Relaxed structures: Im-3m K(110) on Fm-3m CdF2(111)

5 cells of K(110) on 8 of CdF2(111), with [1-10] along [10-1]; the film is strained by +1.4% and −0.7% in the plane and +0.1% along its normal. The learned potential PET-MAD placed the film on the substrate, for up to three pairs of terminations. DFT then relaxed up to 6 Å on each side of the interface, with the rest of the substrate held and the rest of the film rigid, and the same atoms of each slab alone.

The interface (Cd48F96K20), relaxed in r2SCAN+rVV10:
164
Lattice="-7.6063 0 0 3.8031 -13.1745 0 0 0 44.8" pbc="T T F"
F -3.802 -13.171 7.15
F 0.002 -13.171 7.15
F -1.9 -9.877 7.15
F 1.903 -9.877 7.15
F -3.802 -6.583 7.15
F 0.002 -6.583 7.15
F -5.703 -3.29 7.15
F -1.9 -3.29 7.15
Cd -1.898 -12.074 7.929
Cd 1.905 -12.074 7.929
Cd -3.8 -8.781 7.929
Cd 0.004 -8.781 7.929
Cd -5.701 -5.487 7.929
Cd -1.898 -5.487 7.929
Cd -3.8 -2.193 7.929
Cd 0.004 -2.193 7.929
F -3.801 -10.977 8.725
F 0.002 -10.977 8.725
F -1.899 -7.684 8.725
F 1.904 -7.684 8.725
F -3.801 -4.39 8.725
F 0.002 -4.39 8.725
F -5.703 -1.096 8.725
F -1.899 -1.096 8.725
F -1.901 -12.075 10.268
F 1.903 -12.075 10.268
F -3.802 -8.782 10.268
F 0.001 -8.782 10.268
F -5.704 -5.488 10.268
F -1.901 -5.488 10.268
F -3.802 -2.195 10.268
F 0.001 -2.195 10.268
Cd -3.803 -10.979 11.031
Cd 0.001 -10.979 11.031
Cd -1.901 -7.685 11.031
Cd 1.902 -7.685 11.031
Cd -3.803 -4.391 11.031
Cd 0.001 -4.391 11.031
Cd -5.704 -1.098 11.031
Cd -1.901 -1.098 11.031
F -1.902 -9.881 11.813
F 1.901 -9.881 11.813
F -3.804 -6.588 11.813
F 0 -6.588 11.813
F -5.705 -3.294 11.813
F -1.902 -3.294 11.813
F -3.804 0 11.813
F 0 0 11.813
F -3.803 -10.979 13.352
F 0 -10.979 13.352
F -1.902 -7.685 13.352
F 1.902 -7.685 13.352
F -3.803 -4.391 13.352
F 0 -4.391 13.352
F -5.705 -1.098 13.352
F -1.902 -1.098 13.352
Cd -1.902 -9.881 14.129
Cd 1.902 -9.881 14.129
Cd -3.803 -6.587 14.129
Cd 0 -6.587 14.129
Cd -5.705 -3.294 14.129
Cd -1.902 -3.294 14.129
Cd -3.803 0 14.129
Cd 0 0 14.129
F -1.902 -12.077 14.905
F 1.902 -12.077 14.905
F -3.803 -8.783 14.905
F 0 -8.783 14.905
F -5.705 -5.489 14.905
F -1.902 -5.489 14.905
F -3.803 -2.196 14.905
F 0 -2.196 14.905
F -1.902 -9.881 16.457
F 1.902 -9.881 16.457
F -3.803 -6.587 16.457
F 0 -6.587 16.457
F -5.705 -3.294 16.457
F -1.902 -3.294 16.457
F -3.803 0 16.457
F 0 0 16.457
Cd -1.902 -12.077 17.234
Cd 1.902 -12.077 17.234
Cd -3.803 -8.783 17.234
Cd 0 -8.783 17.234
Cd -5.705 -5.489 17.234
Cd -1.902 -5.489 17.234
Cd -3.803 -2.196 17.234
Cd 0 -2.196 17.234
F -3.803 -10.979 18.01
F 0 -10.979 18.01
F -1.902 -7.685 18.01
F 1.902 -7.685 18.01
F -3.803 -4.391 18.01
F 0 -4.391 18.01
F -5.705 -1.098 18.01
F -1.902 -1.098 18.01
F -1.933 -12.038 19.56
F 1.883 -12.049 19.632
F -3.783 -8.74 19.639
F 0.006 -8.745 19.604
F -5.67 -5.526 19.577
F -1.89 -5.526 19.604
F -3.725 -2.237 19.588
F -0.067 -2.198 19.556
Cd -0.002 -10.964 20.32
Cd 1.904 -7.663 20.333
Cd -3.733 -4.417 20.267
Cd 0.012 -4.398 20.3
Cd -5.792 -1.088 20.266
Cd -1.916 -1.078 20.326
Cd -3.804 -10.95 20.354
Cd -1.882 -7.694 20.384
F -5.711 -3.299 20.908
F -3.965 -0.067 21.059
F 0 -0.008 21.137
F -1.843 -9.876 21.196
F 1.895 -9.772 21.241
F 0.029 -6.496 21.259
F -1.776 -3.359 21.289
F -3.842 -6.498 21.381
F -2.027 -0.795 22.637
F 0.091 -11.189 22.726
F -3.743 -11.021 22.719
F -5.941 -1.274 22.789
F -1.771 -7.819 22.978
Cd -4.872 -3.39 22.987
F 0.78 -4.34 23.242
Cd -4.096 -0.126 23.309
F 1.705 -7.675 23.395
Cd -1.773 -10.002 23.474
Cd 1.931 -9.997 23.49
Cd -0.12 -6.342 23.507
Cd -2.292 -2.95 23.534
Cd -0.093 -0.043 23.49
Cd -3.754 -6.853 23.594
F -2.066 -5.264 23.896
F -1.981 -12.072 24.558
F -0.594 -2.043 24.593
F -3.801 -8.991 24.685
F 2.367 -11.88 24.812
F 0.087 -9.671 24.938
F -3.841 -1.104 25.188
F -4.533 -5.872 25.411
F -0.04 -5.965 25.716
K -6.463 -3.647 25.724
K 1.574 -7.812 26.139
K 0.244 -12.021 26.218
K -3.454 -10.934 26.33
K -2.343 -5.238 26.433
K -1.868 -7.897 30.215
K -1.864 -2.405 30.154
K -5.671 -5.177 30.288
K -1.899 -13.11 30.355
K 1.918 -10.414 30.48
K 1.933 -13.068 33.984
K -1.87 -10.433 33.984
K 1.933 -7.798 33.984
K -1.87 -5.163 33.984
K -5.673 -2.528 33.984
K -1.869 -13.069 37.73
K 1.934 -10.434 37.73
K -1.869 -7.799 37.73
K -5.672 -5.164 37.73
K -1.869 -2.529 37.73

The strained slab of Im-3m K(110) alone (K20), relaxed in r2SCAN+rVV10:
20
Lattice="-7.6063 0 0 3.8031 -13.1745 0 0 0 25.6" pbc="T T F"
K 1.61 -13.046 7.225
K -2.174 -10.406 7.217
K 1.635 -7.765 7.208
K -2.189 -5.144 7.223
K -5.992 -2.513 7.217
K -1.89 -13.045 10.942
K 1.917 -10.412 10.936
K -5.693 -5.14 10.944
K -1.889 -2.511 10.948
K -1.887 -7.777 10.952
K 1.935 -13.049 14.645
K -1.868 -10.414 14.645
K 1.935 -7.779 14.645
K -1.868 -5.144 14.645
K -5.671 -2.509 14.645
K -1.867 -13.05 18.392
K 1.936 -10.415 18.392
K -1.867 -7.78 18.392
K -5.67 -5.145 18.392
K -1.867 -2.51 18.392
